Relaxed structures: Ti(0001) on ZrO2-ended BaZrO3(001) (cubic perovskite structure)

The metal film is strained to fit the substrate, and the learned potential PET-MAD placed it. DFT then relaxed the substrate's upper half and the film's two nearest planes, with the rest of the film rigid.

The interface (10 Ba, 30 O, 48 Ti and 10 Zr atoms), relaxed in r2SCAN+rVV10:
98
Lattice="4.1933 4.1933 0 -12.5798 8.3866 0 0 0 26.6496" pbc="T T F"
O -2.095 2.1 5.5
O 2.098 2.1 5.5
O -6.288 6.294 5.5
O -2.095 6.293 5.5
O -6.288 10.487 5.5
Ba -4.195 4.19 5.616
Ba -0.001 4.19 5.616
Ba 4.192 4.19 5.616
Ba -8.388 8.383 5.616
Ba -4.195 8.383 5.616
Zr -2.097 2.097 7.541
O 0 2.097 7.541
Zr 2.097 2.097 7.541
O -6.29 4.193 7.541
O -2.097 4.193 7.541
O 2.097 4.193 7.541
O -8.387 6.29 7.541
Zr -6.29 6.29 7.541
O -4.193 6.29 7.541
Zr -2.097 6.29 7.541
O 0 6.29 7.541
O -10.483 8.387 7.541
O -6.29 8.387 7.541
O -8.387 10.483 7.541
Zr -6.29 10.483 7.541
Ba -0.065 0.046 9.614
Ba -8.296 8.356 9.583
O -2.068 2.07 9.689
Ba 0.031 4.141 9.7
O -2.155 6.295 9.682
Ba -4.146 8.357 9.738
O -10.511 10.356 9.711
O -6.241 10.546 9.663
Ba -4.229 4.299 9.786
O -6.324 6.327 9.754
Zr -1.986 6.289 11.729
Zr -6.331 10.516 11.701
O -8.369 11.007 11.7
Zr -2.058 2.063 11.787
O -1.707 4.221 11.829
Zr -10.452 10.436 11.847
O -0.008 1.72 11.909
O 1.757 4.095 11.896
O -4.185 6.239 11.913
O -6.739 8.495 11.878
O -8.508 5.865 11.962
Zr -6.408 6.342 12.034
O 0.086 6.58 11.952
O -2.14 8.348 11.953
O -10.264 8.265 12.677
Ti -4.391 8.788 13.693
Ti -8.173 11.514 13.718
Ti -1.619 4.374 13.93
Ti -4.001 5.933 13.91
Ti -0.226 1.922 13.998
Ti 1.759 4.017 13.98
Ti -1.899 8.104 14.016
Ti -7.105 8.904 13.966
Ti -3.7 2.561 14.064
Ti -9.342 6.991 14.184
Ti -10.169 9.639 14.419
Ti -6.534 6.4 14.74
Ti -2.06 1.595 16.244
Ti 0.117 3.621 16.238
Ti -2.84 4.242 16.349
Ti -0.862 6.246 16.25
Ti 0.713 0.759 16.378
Ti 2.895 3.045 16.415
Ti -3.442 7.173 16.378
Ti -8.794 8.496 16.399
Ti -6.938 10.716 16.353
Ti -5.42 4.907 16.549
Ti -8.344 5.696 16.479
Ti -6.052 8.032 16.509
Ti -0.457 2.081 18.754
Ti -3.252 2.78 18.754
Ti 1.64 4.178 18.754
Ti -1.156 4.877 18.754
Ti -3.951 5.576 18.754
Ti -6.747 6.274 18.754
Ti -9.542 6.973 18.754
Ti -1.855 7.672 18.754
Ti -4.65 8.371 18.754
Ti -7.446 9.07 18.754
Ti -10.241 9.769 18.754
Ti -8.145 11.866 18.754
Ti 0.708 0.916 21.067
Ti -2.088 1.615 21.067
Ti 2.805 3.013 21.067
Ti 0.009 3.712 21.067
Ti -2.787 4.411 21.067
Ti -5.582 5.11 21.067
Ti -8.378 5.809 21.067
Ti -0.69 6.507 21.067
Ti -3.485 7.206 21.067
Ti -6.281 7.905 21.067
Ti -9.076 8.604 21.067
Ti -6.98 10.701 21.067

The substrate's slab alone (10 Ba, 30 O and 10 Zr atoms), relaxed in r2SCAN+rVV10:
50
Lattice="4.1933 4.1933 0 -12.5798 8.3866 0 0 0 26.6496" pbc="T T F"
O -2.095 2.1 5.5
O 2.098 2.1 5.5
O -6.288 6.294 5.5
O -2.095 6.293 5.5
O -6.288 10.487 5.5
Ba -4.195 4.19 5.616
Ba -0.001 4.19 5.616
Ba 4.192 4.19 5.616
Ba -8.388 8.383 5.616
Ba -4.195 8.383 5.616
Zr -2.097 2.097 7.541
O 0 2.097 7.541
Zr 2.097 2.097 7.541
O -6.29 4.193 7.541
O -2.097 4.193 7.541
O 2.097 4.193 7.541
O -8.387 6.29 7.541
Zr -6.29 6.29 7.541
O -4.193 6.29 7.541
Zr -2.097 6.29 7.541
O 0 6.29 7.541
O -10.483 8.387 7.541
O -6.29 8.387 7.541
O -8.387 10.483 7.541
Zr -6.29 10.483 7.541
O -2.098 2.096 9.697
O 2.096 2.096 9.697
O -6.291 6.289 9.697
O -2.097 6.289 9.697
O -6.291 10.482 9.697
Ba -4.194 4.193 9.779
Ba 0 4.193 9.779
Ba 4.193 4.193 9.779
Ba -8.387 8.386 9.779
Ba -4.194 8.386 9.779
Zr -2.098 2.095 11.671
O -0.001 2.095 11.702
Zr 2.096 2.095 11.671
O -2.098 4.192 11.702
O 2.095 4.192 11.702
O -8.388 6.288 11.702
Zr -6.291 6.288 11.671
O -4.194 6.288 11.702
Zr -2.098 6.288 11.671
O -0.001 6.288 11.702
O -10.485 8.385 11.702
O -6.292 8.385 11.702
O -2.098 8.385 11.702
O -8.388 10.482 11.702
Zr -6.291 10.482 11.671

The strained film alone (48 Ti atoms), relaxed in r2SCAN+rVV10:
48
Lattice="4.1933 4.1933 0 -12.5798 8.3866 0 0 0 26.6496" pbc="T T F"
Ti -0.334 1.785 13.921
Ti -3.129 2.484 13.921
Ti 1.763 3.882 13.921
Ti -1.033 4.581 13.921
Ti -3.828 5.28 13.921
Ti -6.623 5.979 13.921
Ti -9.419 6.678 13.921
Ti -1.731 7.377 13.921
Ti -4.527 8.075 13.921
Ti -7.322 8.774 13.921
Ti -10.118 9.473 13.921
Ti -8.021 11.57 13.921
Ti 0.187 3.36 16.091
Ti -2.609 4.059 16.091
Ti -5.404 4.758 16.091
Ti 2.283 5.457 16.091
Ti -0.512 6.156 16.091
Ti -3.308 6.855 16.091
Ti -6.103 7.554 16.091
Ti -8.899 8.252 16.091
Ti -11.694 8.951 16.091
Ti -4.007 9.65 16.091
Ti -6.802 10.349 16.091
Ti -9.598 11.048 16.091
Ti -0.382 1.838 18.508
Ti -3.178 2.537 18.508
Ti 1.714 3.935 18.508
Ti -1.081 4.633 18.508
Ti -3.877 5.332 18.508
Ti -6.672 6.031 18.508
Ti -9.468 6.73 18.508
Ti -1.78 7.429 18.508
Ti -4.576 8.128 18.508
Ti -7.371 8.827 18.508
Ti -10.167 9.526 18.508
Ti -8.07 11.622 18.508
Ti -2.013 1.372 20.821
Ti 0.083 3.469 20.821
Ti -2.712 4.168 20.821
Ti -5.508 4.866 20.821
Ti -8.303 5.565 20.821
Ti -0.615 6.264 20.821
Ti -3.411 6.963 20.821
Ti -6.206 7.662 20.821
Ti -9.002 8.361 20.821
Ti -11.797 9.06 20.821
Ti -6.905 10.457 20.821
Ti -9.701 11.156 20.821
